Relaxed structures from a DFT study of an O vacancy holding one H in amorphous InGaZnO4

They can include metastable forms and reference structures, such as a clean host or a free molecule. Learned potentials proposed many of the starting structures, and made any amorphous part.

A periodic cell (Ga24HIn24O95Zn24, charge +1), relaxed in HSE06:
168
Lattice="12.9342 0 0 0 12.9342 0 0 0 12.9342" pbc="T T T"
O 0.546 11.271 0.037
In 10.424 12.008 0.148
O 2.072 4.365 0.2
In 7.808 8.751 0.248
H 10.406 1.706 0.346
In 10.242 4.205 0.342
O 11.6 8.724 0.325
O 12.149 3.315 0.366
O 5.411 11.341 0.482
O 9.58 2.164 0.552
O 10.993 6.083 0.819
Zn 3.806 3.738 0.929
O 1.029 6.885 0.945
Zn 6.722 4.032 0.977
O 2.769 9.572 1.099
O 8.411 4.879 1.159
Zn 7.243 11.452 1.28
Ga 1.579 10.936 1.538
O 4.646 7.492 1.627
Zn 2.017 1.282 1.678
O 9.076 7.993 1.839
In 4.716 9.868 1.78
O 2.666 12.395 1.861
Zn 12.496 6.245 2.037
In 2.543 7.665 1.995
Ga 10.742 8.862 1.961
O 6.761 9.551 1.972
O 7.781 0.07 2.149
Zn 12.302 2.684 2.184
Ga 8.772 6.23 2.301
O 5.438 4.024 2.443
O 10.357 10.534 2.529
O 2.942 2.78 2.58
Zn 11.78 12.112 2.635
O 0.261 1.081 2.784
In 9.27 1.375 2.832
O 10.509 3.022 2.865
O 0.349 10.825 2.896
O 5.124 0.562 3.118
O 12.84 4.609 3.112
In 5.159 5.981 3.09
O 11.815 7.867 3.115
O 2.993 5.946 3.271
O 7.17 6.54 3.305
Zn 4.795 2.455 3.37
Ga 3.66 12.436 3.382
Zn 7.38 8.586 3.532
In 1.886 4.179 3.691
O 2.275 8.717 3.741
O 4.185 10.69 3.692
Ga 6.791 0.042 3.798
O 9.667 5.818 3.854
O 10.401 12.92 3.994
O 7.707 1.582 4.25
In 0.314 9.206 4.27
In 11.14 4.28 4.402
In 9.575 10.893 4.422
O 7.414 11.304 4.424
Ga 0.883 1.052 4.511
O 2.667 0.372 4.706
O 8.96 8.813 4.736
In 10.653 7.534 4.916
O 0.992 2.805 5.017
Zn 7.85 5.567 4.988
Zn 2.341 6.771 5.077
O 6.15 8.846 5.136
Ga 3.276 9.657 5.089
O 5.353 5.971 5.242
O 11.483 9.681 5.223
O 4.996 2.782 5.342
O 0.501 7.274 5.285
O 12.776 0.095 5.657
O 2.709 4.784 5.717
Ga 6.164 10.845 5.767
O 5.854 12.88 5.751
O 10.945 2.784 5.868
O 7.962 3.929 6.011
Ga 4.522 4.487 5.986
O 11.103 5.688 5.95
O 3.466 8.015 5.999
O 1.621 10.111 6.005
In 10.765 0.63 6.098
In 7.02 2.015 6.141
In 4.061 0.926 6.244
Ga 5.207 7.64 6.184
Zn 7.861 8.549 6.338
O 4.398 10.561 6.34
O 10.008 11.517 6.42
O 7.967 6.651 6.616
Zn 0.991 11.913 6.612
In 1.427 3.426 6.929
Ga 9.521 3.406 6.862
In 12.673 6.53 7.03
Ga 11.153 9.905 7.039
O 8.921 1.601 7.066
O 10.861 7.983 7.141
O 7.22 10.157 7.229
O 2.723 12.559 7.45
O 3.248 2.45 7.566
O 5.27 4.618 7.667
Zn 9.684 6.473 7.731
Ga 1.296 9.393 7.747
Zn 8.673 11.288 7.83
O 5.817 1.65 7.932
O 12.76 10.66 7.87
O 0.633 1.847 8.027
O 0.531 4.896 7.981
O 5.68 7.734 7.986
Ga 3.709 11.086 7.981
O 9.8 4.571 8.255
In 6.848 6.002 8.348
O 0.729 7.801 8.29
O 11.009 0.48 8.48
Ga 4.77 3.063 8.493
O 10.216 10.25 8.685
Zn 2.174 1.012 8.752
O 2.687 9.84 8.843
O 5.2 11.366 8.937
Zn 9.165 1.104 8.977
Zn 6.086 0.126 9.078
In 6.125 9.45 9.12
O 7.964 12.538 9.074
O 8.535 7.153 9.203
Ga 12.302 1.591 9.297
In 11.644 11.622 9.507
Zn 0.394 4.415 9.825
O 11.741 3.168 10.024
Ga 10.023 3.929 9.974
In 9.62 8.73 10.03
O 8.833 2.566 10.111
Zn 0.233 7.522 10.111
O 0.085 0.092 10.214
O 6.902 5.159 10.174
O 7.814 9.817 10.216
O 4.521 3.212 10.252
O 3.011 0.707 10.393
O 11.329 7.65 10.571
O 1.514 3.087 10.76
O 4.984 9.526 10.95
O 0.65 5.89 11.027
In 7.984 11.683 11.034
Zn 8.117 6.299 11.133
O 0.891 9.051 11.122
In 2.915 9.203 11.052
Ga 3.173 2.355 11.165
O 6.036 12.706 11.188
Zn 5.929 4.029 11.293
O 11.185 10.745 11.328
O 9.817 5.05 11.399
O 9.372 0.132 11.563
O 3.037 11.224 11.629
Ga 4.852 11.293 11.644
In 1.561 12.674 11.666
Zn 8.48 1.846 11.848
O 9.168 7.808 11.937
O 3.271 7.191 12.011
Ga 12.577 9.856 12.175
Ga 10.879 7.188 12.292
O 6.602 7.342 12.317
Ga 1.792 6.046 12.408
Zn 5.581 1.174 12.466
O 6.828 2.644 12.502
Ga 0.805 3.124 12.472
Ga 4.952 6.801 12.749
O 3.962 2.069 12.809
O 1.243 1.382 12.886
O 5.115 4.965 12.887
O 8.477 10.738 12.883

A periodic cell (Ga24HIn24O95Zn24, charge +1), relaxed in r2SCAN:
168
Lattice="12.9342 0 0 0 12.9342 0 0 0 12.9342" pbc="T T T"
O 0.523 11.265 0.005
O 8.524 10.747 0.068
In 10.835 12.437 0.081
O 2.022 4.29 0.164
O 11.613 8.59 0.18
In 7.778 8.774 0.207
O 12.077 3.25 0.336
O 5.357 11.313 0.427
In 10.159 4.094 0.528
O 8.905 2.408 0.881
Zn 3.85 3.742 0.895
O 10.945 6.047 0.889
O 1.025 6.842 0.94
O 8.293 5.082 0.975
Zn 7.099 3.57 1.118
O 2.719 9.562 1.062
Zn 7.124 11.487 1.224
Zn 2.203 1.319 1.537
Ga 1.562 10.946 1.513
O 4.649 7.512 1.593
H 9.577 10.71 1.735
O 9.04 8.026 1.829
Ga 10.772 8.681 1.788
In 4.685 9.832 1.75
O 2.684 12.392 1.841
Zn 12.505 6.19 2.011
In 2.545 7.638 1.977
O 6.735 9.557 1.967
Zn 12.385 2.661 2.143
Ga 8.753 6.254 2.252
O 7.894 12.799 2.262
O 5.641 3.922 2.385
O 10.272 10.428 2.368
O 3.052 2.782 2.549
In 9.264 1.395 2.745
Zn 11.987 12.385 2.708
O 0.349 1.079 2.779
O 10.594 3.033 2.816
O 0.31 10.86 2.865
In 5.243 5.904 2.975
O 5.194 0.517 3.106
O 12.905 4.584 3.081
O 11.832 7.88 3.073
O 3.075 5.915 3.233
Zn 4.91 2.424 3.35
O 7.19 6.579 3.313
Ga 3.698 12.425 3.361
Zn 7.381 8.627 3.527
In 1.954 4.164 3.667
O 2.289 8.711 3.72
O 4.201 10.674 3.682
O 9.679 5.801 3.793
Ga 6.851 12.92 3.851
O 10.457 12.905 3.942
O 7.753 1.563 4.25
In 0.327 9.218 4.244
In 11.185 4.273 4.375
In 9.625 10.92 4.42
Ga 0.97 1.057 4.515
O 7.475 11.254 4.498
O 2.73 0.36 4.708
O 8.983 8.84 4.712
In 10.638 7.514 4.867
O 1.041 2.809 5.005
Zn 7.848 5.581 4.971
Zn 2.369 6.761 5.042
Ga 3.311 9.65 5.079
O 5.418 5.939 5.203
O 0.519 7.266 5.242
O 6.194 8.848 5.165
O 11.476 9.755 5.158
O 5.05 2.758 5.331
O 12.814 0.077 5.607
O 2.762 4.79 5.709
Ga 6.209 10.812 5.82
O 5.926 12.86 5.773
O 10.984 2.799 5.884
O 11.108 5.671 5.927
O 8.008 3.956 6.008
Ga 4.581 4.472 5.969
O 3.501 7.996 5.966
O 1.643 10.108 5.974
In 10.808 0.658 6.124
In 7.075 2.028 6.155
Ga 5.246 7.601 6.162
In 4.124 0.908 6.265
Zn 7.912 8.554 6.345
O 4.428 10.559 6.35
O 10.032 11.556 6.438
O 8.03 6.659 6.597
Zn 1.039 11.923 6.595
In 1.483 3.435 6.926
Ga 9.571 3.467 6.886
In 12.683 6.524 7.001
Ga 11.164 9.923 7.005
O 8.957 1.658 7.133
O 10.882 8.005 7.072
O 7.28 10.141 7.29
O 2.76 12.544 7.459
O 3.294 2.446 7.576
O 5.335 4.582 7.656
Ga 1.313 9.39 7.721
Zn 9.701 6.553 7.783
O 12.781 10.669 7.827
Zn 8.712 11.325 7.863
O 5.853 1.624 7.969
O 0.667 1.811 7.972
O 0.556 4.899 7.972
O 5.694 7.695 7.973
Ga 3.76 11.074 8.004
O 9.804 4.643 8.298
In 6.891 5.969 8.338
O 0.748 7.793 8.267
O 11.036 0.498 8.468
Ga 4.813 3.052 8.529
Zn 2.213 1.015 8.742
O 10.242 10.236 8.684
O 2.704 9.826 8.822
O 5.25 11.347 8.978
Zn 6.171 0.102 9.116
Zn 9.213 1.176 9.053
O 8.469 7.238 9.195
In 6.202 9.392 9.151
O 8.066 12.554 9.156
Ga 12.346 1.607 9.271
In 11.685 11.62 9.476
Zn 0.388 4.443 9.814
O 11.769 3.185 9.978
Ga 10.072 3.987 10.024
Zn 0.204 7.528 10.085
In 9.622 8.753 10.085
O 0.106 0.107 10.211
O 8.888 2.626 10.215
O 6.951 5.119 10.192
O 4.482 3.304 10.269
O 3.067 0.731 10.381
O 11.274 7.526 10.449
O 7.829 9.844 10.355
O 1.459 3.043 10.717
O 4.972 9.459 10.918
O 0.581 5.898 11.044
O 0.819 9.135 10.986
In 2.873 9.184 11.008
Ga 3.15 2.402 11.146
Zn 7.996 6.347 11.189
In 8.142 11.722 11.15
O 6.099 12.67 11.186
O 11.175 10.85 11.35
Zn 5.888 4.12 11.382
O 9.99 5.092 11.489
Ga 4.89 11.244 11.55
O 9.479 0.269 11.614
O 3.06 11.208 11.568
In 1.606 12.663 11.637
O 9.161 7.74 11.949
Zn 8.485 1.914 11.963
O 3.19 7.216 11.979
Ga 10.814 6.853 12.133
Ga 12.532 9.838 12.145
O 6.535 7.396 12.24
Zn 5.468 1.13 12.363
O 6.674 2.605 12.383
Ga 0.728 3.071 12.429
Ga 1.773 5.995 12.4
Ga 4.891 6.84 12.705
O 3.849 1.999 12.829
O 1.137 1.323 12.894
O 4.933 5.024 12.851

A periodic cell (Ga24HIn24O95Zn24, charge +1), relaxed in HSE06:
168
Lattice="12.9342 0 0 0 12.9342 0 0 0 12.9342" pbc="T T T"
O 8.477 10.709 0.043
O 0.546 11.261 0.016
In 10.825 12.44 0.074
O 2.003 4.315 0.167
O 11.602 8.616 0.189
In 7.777 8.745 0.234
O 12.073 3.245 0.334
In 10.167 4.11 0.497
O 5.352 11.295 0.46
O 8.936 2.428 0.887
Zn 3.824 3.745 0.874
O 10.972 6.043 0.861
O 1.044 6.85 0.947
O 8.315 5.085 0.987
Zn 7.107 3.586 1.115
O 2.736 9.56 1.1
Zn 7.134 11.466 1.236
Ga 1.573 10.941 1.526
Zn 2.177 1.312 1.554
O 4.643 7.495 1.605
O 9.05 8.002 1.827
Ga 10.772 8.68 1.798
In 4.691 9.821 1.772
H 9.576 10.709 1.76
O 2.675 12.395 1.86
Zn 12.515 6.186 2.003
In 2.55 7.638 1.991
O 6.731 9.533 1.98
Zn 12.358 2.659 2.146
Ga 8.745 6.244 2.279
O 7.875 12.818 2.253
O 5.643 3.933 2.386
O 10.255 10.412 2.393
O 3.038 2.795 2.544
In 9.258 1.391 2.748
Zn 11.987 12.375 2.715
O 0.342 1.083 2.787
O 10.592 3.006 2.861
O 0.312 10.846 2.87
In 5.235 5.896 2.983
O 5.189 0.522 3.125
O 12.898 4.584 3.096
O 11.824 7.875 3.082
O 3.07 5.91 3.236
Zn 4.897 2.434 3.344
O 7.181 6.564 3.321
Ga 3.7 12.424 3.365
Zn 7.378 8.611 3.542
In 1.947 4.167 3.666
O 2.279 8.704 3.727
O 4.184 10.67 3.677
O 9.675 5.798 3.811
Ga 6.85 12.925 3.85
O 10.445 12.89 3.95
In 0.323 9.211 4.245
O 7.757 1.555 4.255
In 11.18 4.267 4.386
In 9.622 10.915 4.441
Ga 0.971 1.068 4.517
O 7.476 11.265 4.502
O 2.731 0.372 4.702
O 8.991 8.836 4.717
In 10.642 7.515 4.87
O 1.058 2.814 5.009
Zn 7.849 5.568 4.987
Zn 2.376 6.76 5.047
Ga 3.303 9.646 5.075
O 5.402 5.945 5.202
O 0.527 7.274 5.249
O 6.199 8.846 5.173
O 11.482 9.748 5.165
O 5.054 2.765 5.329
O 12.814 0.097 5.612
O 2.765 4.784 5.702
Ga 6.213 10.818 5.823
O 5.916 12.865 5.777
O 10.979 2.789 5.883
O 11.128 5.679 5.914
O 8.015 3.933 6.008
Ga 4.58 4.474 5.967
O 3.507 7.999 5.962
O 1.642 10.104 5.975
In 10.806 0.651 6.116
In 4.125 0.916 6.244
In 7.08 2.021 6.15
Ga 5.246 7.606 6.163
Zn 7.913 8.548 6.344
O 4.428 10.555 6.329
O 10.04 11.547 6.446
O 8 6.648 6.612
Zn 1.03 11.916 6.58
In 1.499 3.434 6.923
Ga 9.569 3.441 6.889
In 12.693 6.523 6.99
Ga 11.167 9.912 7.01
O 8.96 1.638 7.124
O 10.863 7.997 7.063
O 7.287 10.146 7.277
O 2.761 12.546 7.433
O 3.309 2.439 7.557
O 5.324 4.595 7.654
Ga 1.308 9.392 7.718
Zn 9.691 6.518 7.762
O 12.781 10.669 7.824
O 0.584 4.909 7.949
Zn 8.722 11.305 7.887
O 5.879 1.638 7.963
O 0.683 1.836 7.984
O 5.694 7.721 7.975
Ga 3.751 11.075 7.973
O 9.831 4.615 8.288
O 0.711 7.81 8.259
In 6.86 5.995 8.354
O 11.048 0.499 8.475
Ga 4.824 3.052 8.51
Zn 2.221 1.002 8.726
O 10.265 10.227 8.695
O 2.702 9.833 8.807
O 5.252 11.356 8.914
Zn 9.214 1.168 9.048
Zn 6.175 0.096 9.1
In 6.181 9.429 9.133
O 8.485 7.204 9.191
O 8.068 12.553 9.164
Ga 12.358 1.609 9.268
In 11.696 11.624 9.469
Zn 0.422 4.448 9.795
O 11.794 3.192 9.972
Ga 10.098 3.982 10.02
Zn 0.198 7.547 10.089
In 9.605 8.731 10.059
O 0.12 0.105 10.196
O 8.933 2.613 10.227
O 4.487 3.27 10.25
O 6.918 5.138 10.188
O 7.842 9.857 10.276
O 3.042 0.723 10.381
O 11.272 7.558 10.471
O 1.469 3.059 10.73
O 4.964 9.494 10.895
O 0.618 5.913 11.015
O 0.832 9.137 11.004
In 2.877 9.2 10.993
Ga 3.145 2.391 11.132
In 8.114 11.702 11.146
Zn 7.985 6.349 11.182
O 6.079 12.649 11.193
Zn 5.864 4.118 11.372
O 11.216 10.894 11.354
O 9.99 5.097 11.475
O 3.05 11.21 11.582
Ga 4.874 11.244 11.6
In 1.594 12.665 11.64
O 9.431 0.237 11.65
O 9.145 7.75 11.938
Zn 8.497 1.915 11.974
O 3.196 7.237 11.975
Ga 10.797 6.877 12.135
Ga 12.54 9.851 12.152
Zn 5.483 1.155 12.342
O 6.521 7.409 12.252
O 6.689 2.619 12.383
Ga 0.732 3.082 12.434
Ga 1.776 6.018 12.393
Ga 4.883 6.84 12.711
O 3.858 2.013 12.805
O 4.917 5.029 12.841
O 1.154 1.335 12.885

A periodic cell (Ga24HIn24O95Zn24, charge +1), relaxed in r2SCAN:
168
Lattice="12.9342 0 0 0 12.9342 0 0 0 12.9342" pbc="T T T"
O 1.029 1.397 0.028
O 0.385 11.282 0.089
O 11.616 8.549 0.214
In 7.713 8.693 0.297
In 10.148 11.571 0.277
In 10.17 3.969 0.409
O 5.3 11.28 0.494
O 12.409 3.775 0.614
O 8.232 5.217 0.716
Zn 3.925 3.745 0.898
O 10.783 6.011 0.938
O 1.025 6.719 0.859
Zn 7.029 3.666 1.101
O 2.624 9.519 1.077
O 8.635 2.534 1.182
Zn 7.04 11.441 1.332
Zn 2.203 1.331 1.543
Ga 1.541 10.967 1.522
Zn 12.569 5.661 1.626
O 4.554 7.492 1.558
Ga 10.823 8.838 1.844
In 4.611 9.752 1.756
O 2.698 12.404 1.785
O 9.098 8.107 1.867
In 2.431 7.589 2
O 6.673 9.504 2.009
Ga 8.924 6.255 2.079
O 10.523 10.684 2.116
Zn 12.49 2.639 2.212
O 8.039 12.661 2.309
O 5.569 3.942 2.366
O 3.041 2.786 2.558
O 0.396 1.048 2.839
In 9.226 1.457 2.84
O 10.691 2.974 2.81
In 5.246 5.942 2.947
O 5.222 0.494 3.047
O 0.512 10.876 3.032
O 0.024 4.58 3.212
O 3.081 5.907 3.243
O 7.248 6.539 3.163
O 11.794 8.021 3.155
Zn 4.91 2.404 3.341
Ga 3.714 12.406 3.31
Zn 7.401 8.566 3.544
Zn 12.209 12.245 3.485
In 2.013 4.169 3.75
O 9.707 5.751 3.7
O 4.154 10.647 3.652
O 2.286 8.636 3.759
Ga 6.843 12.879 3.843
O 10.45 0.03 3.997
O 7.693 1.529 4.25
In 0.311 9.171 4.305
In 9.589 10.978 4.299
In 11.188 4.267 4.378
Ga 1.082 1.108 4.544
O 7.44 11.222 4.473
O 2.798 0.366 4.685
O 9.019 8.906 4.686
Zn 7.815 5.552 4.84
In 10.573 7.468 4.772
O 1.114 2.819 5.089
Zn 2.398 6.765 5.07
Ga 3.301 9.618 5.075
O 11.565 10.158 5.082
O 5.453 5.936 5.153
O 0.53 7.211 5.237
O 6.222 8.829 5.164
O 5.037 2.761 5.322
O 12.812 0.055 5.491
O 8.031 3.918 5.843
O 2.809 4.811 5.774
Ga 6.204 10.784 5.815
O 5.915 12.852 5.763
O 10.986 2.811 5.904
Ga 4.635 4.493 5.974
O 10.998 5.673 5.984
O 3.552 7.982 5.982
O 1.638 10.081 6
In 7.045 2.04 6.136
In 10.764 0.67 6.173
Ga 5.301 7.577 6.169
In 4.13 0.909 6.279
O 4.408 10.562 6.306
O 7.994 6.632 6.444
Zn 7.976 8.556 6.393
O 9.915 11.608 6.423
Zn 1.002 11.91 6.572
Ga 9.533 3.501 6.843
O 10.939 8.129 6.848
Ga 11.132 10.053 6.91
In 1.504 3.46 7.005
In 12.656 6.552 6.978
O 8.924 1.689 7.104
O 7.262 10.145 7.274
O 2.723 12.554 7.435
O 3.288 2.44 7.612
Zn 9.733 6.548 7.552
O 5.428 4.582 7.652
Ga 1.251 9.425 7.75
O 12.763 10.739 7.83
O 5.833 1.641 7.947
Ga 3.726 11.071 7.949
Zn 8.674 11.306 7.915
O 0.641 1.788 7.974
O 0.503 4.924 7.967
O 5.705 7.667 7.992
O 9.587 4.657 8.287
O 0.688 7.82 8.272
In 7.027 6.023 8.386
O 10.988 0.497 8.475
Ga 4.815 3.083 8.518
O 10.255 10.25 8.665
Zn 2.185 0.988 8.758
O 8.552 7.48 8.803
O 2.676 9.848 8.816
O 5.235 11.359 8.877
Zn 9.159 1.237 8.997
Zn 6.107 0.107 9.061
In 6.155 9.403 9.124
O 8.027 12.616 9.163
Ga 12.305 1.61 9.273
In 11.619 11.606 9.528
Zn 0.277 4.447 9.809
O 11.669 3.216 9.863
Ga 9.951 3.989 10.011
Zn 0.153 7.544 10.082
In 9.552 8.74 10.071
O 0.018 0.098 10.242
O 7.813 9.921 10.226
O 8.833 2.569 10.259
O 4.461 3.319 10.261
O 7.065 5.205 10.253
O 2.966 0.752 10.436
O 11.25 7.61 10.506
O 1.362 3.021 10.697
O 4.926 9.557 10.909
O 0.571 5.908 11
O 0.793 9.171 10.963
In 2.846 9.226 10.968
Ga 3.1 2.452 11.145
In 7.921 11.78 11.101
O 5.95 12.69 11.166
Zn 5.93 4.115 11.304
O 9.994 5.163 11.43
O 11.066 10.729 11.412
Ga 4.772 11.289 11.65
Zn 7.977 6.072 11.708
O 2.943 11.234 11.65
In 1.487 12.714 11.707
O 3.205 7.24 11.871
O 9.312 0.093 12.031
O 9.083 7.744 11.952
Zn 8.646 1.941 12.137
Ga 10.751 6.904 12.16
O 6.473 7.426 12.23
Ga 12.53 9.802 12.168
Zn 5.478 1.241 12.304
H 10.418 2.5 12.297
O 6.737 2.636 12.321
Ga 1.843 6.007 12.278
Ga 0.791 3.161 12.463
Ga 4.85 6.828 12.678
O 3.825 2.007 12.82
O 5.021 5.023 12.82
O 2.237 4.307 12.892
O 8.265 10.668 12.899

A periodic cell (Ga24HIn24O95Zn24, charge +1), relaxed in HSE06:
168
Lattice="12.9342 0 0 0 12.9342 0 0 0 12.9342" pbc="T T T"
O 1.056 1.4 0.02
O 2.192 4.361 0.058
O 0.414 11.271 0.092
O 11.596 8.577 0.22
In 7.713 8.68 0.312
In 10.135 11.544 0.251
In 10.165 4.001 0.35
O 5.3 11.253 0.5
O 12.392 3.747 0.614
O 8.24 5.232 0.71
Zn 3.911 3.748 0.882
O 10.795 6.007 0.917
O 1.013 6.759 0.871
Zn 7.052 3.67 1.101
O 2.641 9.515 1.109
O 8.684 2.567 1.192
Zn 7.053 11.42 1.333
Ga 1.548 10.956 1.535
Zn 2.161 1.311 1.582
Zn 12.585 5.63 1.605
O 4.551 7.478 1.571
In 4.617 9.744 1.768
O 2.692 12.396 1.808
O 9.099 8.091 1.86
Ga 10.812 8.853 1.853
In 2.436 7.588 2.01
O 6.673 9.491 2.011
Ga 8.92 6.246 2.089
O 10.494 10.693 2.093
Zn 12.449 2.631 2.221
O 5.564 3.948 2.349
O 7.983 12.706 2.291
O 3.026 2.782 2.563
O 0.394 1.048 2.848
In 9.207 1.453 2.846
O 10.692 2.914 2.909
In 5.242 5.933 2.95
O 0.495 10.861 3.026
O 5.207 0.496 3.067
O 0.015 4.569 3.218
O 3.075 5.9 3.243
O 7.244 6.522 3.168
O 11.768 8.049 3.175
Zn 4.894 2.413 3.334
Ga 3.713 12.399 3.322
Zn 7.404 8.55 3.546
Zn 12.203 12.24 3.501
In 2.003 4.167 3.738
O 9.711 5.747 3.704
O 4.144 10.638 3.65
O 2.269 8.633 3.761
Ga 6.833 12.885 3.843
O 10.426 0.005 4.011
O 7.687 1.526 4.259
In 0.301 9.17 4.306
In 9.59 10.971 4.344
In 11.189 4.256 4.398
Ga 1.078 1.116 4.549
O 7.449 11.235 4.476
O 2.791 0.369 4.685
O 9.028 8.902 4.683
In 10.573 7.461 4.774
Zn 7.824 5.545 4.853
O 1.125 2.822 5.09
O 5.439 5.94 5.146
Zn 2.395 6.762 5.065
Ga 3.292 9.609 5.072
O 11.574 10.17 5.097
O 0.53 7.223 5.245
O 6.232 8.826 5.165
O 5.044 2.768 5.319
O 12.81 0.065 5.493
O 2.807 4.802 5.758
Ga 6.206 10.787 5.812
O 5.897 12.841 5.758
O 10.993 2.801 5.928
O 8.043 3.908 5.856
Ga 4.628 4.497 5.966
O 11.018 5.68 5.971
O 3.557 7.976 5.967
O 1.638 10.072 6.005
In 7.049 2.046 6.131
In 10.758 0.666 6.168
Ga 5.302 7.582 6.16
In 4.133 0.913 6.256
O 4.411 10.543 6.296
Zn 7.974 8.553 6.383
O 9.926 11.603 6.447
O 7.971 6.626 6.461
Zn 0.994 11.894 6.555
O 10.922 8.126 6.839
Ga 9.537 3.477 6.854
Ga 11.138 10.044 6.921
In 1.514 3.461 6.996
In 12.664 6.549 6.97
O 8.923 1.671 7.093
O 7.264 10.148 7.265
O 2.728 12.549 7.409
Zn 9.722 6.519 7.548
O 3.298 2.433 7.588
O 5.411 4.596 7.645
Ga 1.246 9.421 7.752
O 12.765 10.737 7.834
O 5.85 1.645 7.925
Ga 3.719 11.066 7.925
Zn 8.679 11.286 7.939
O 0.653 1.818 7.996
O 0.533 4.933 7.95
O 5.703 7.695 7.986
O 9.643 4.635 8.282
O 0.65 7.832 8.269
In 6.993 6.055 8.396
O 10.999 0.499 8.478
Ga 4.825 3.079 8.488
Zn 2.192 0.973 8.731
O 10.273 10.244 8.682
O 8.557 7.453 8.809
O 2.674 9.849 8.806
O 5.229 11.365 8.84
Zn 6.113 0.102 9.041
Zn 9.158 1.229 8.989
In 6.145 9.432 9.11
O 8.026 12.614 9.174
Ga 12.309 1.611 9.275
In 11.627 11.612 9.524
Zn 0.325 4.447 9.798
O 11.707 3.218 9.882
Ga 9.988 3.984 10.008
Zn 0.147 7.551 10.092
In 9.539 8.726 10.055
O 0.019 0.097 10.242
O 8.868 2.57 10.248
O 4.49 3.264 10.234
O 7.031 5.229 10.244
O 7.823 9.937 10.18
O 2.938 0.732 10.422
O 11.248 7.647 10.532
O 1.416 3.07 10.739
O 4.918 9.576 10.881
O 0.598 5.916 10.991
O 0.807 9.164 10.982
In 2.85 9.235 10.956
Ga 3.12 2.42 11.118
In 7.902 11.772 11.099
O 5.943 12.676 11.172
Zn 5.917 4.112 11.295
O 9.987 5.185 11.404
O 11.102 10.766 11.419
Zn 7.969 6.089 11.689
O 2.94 11.233 11.651
Ga 4.764 11.285 11.668
In 1.48 12.709 11.709
O 3.204 7.26 11.882
O 9.069 7.76 11.942
O 9.277 0.072 12.049
Zn 8.662 1.938 12.134
Ga 10.737 6.935 12.171
Ga 12.54 9.806 12.174
Zn 5.505 1.256 12.295
H 10.428 2.531 12.261
O 6.762 2.647 12.324
Ga 1.833 6.036 12.296
O 6.461 7.44 12.252
Ga 0.821 3.172 12.494
Ga 4.844 6.828 12.683
O 3.846 2.027 12.786
O 4.998 5.027 12.791
O 8.253 10.646 12.88
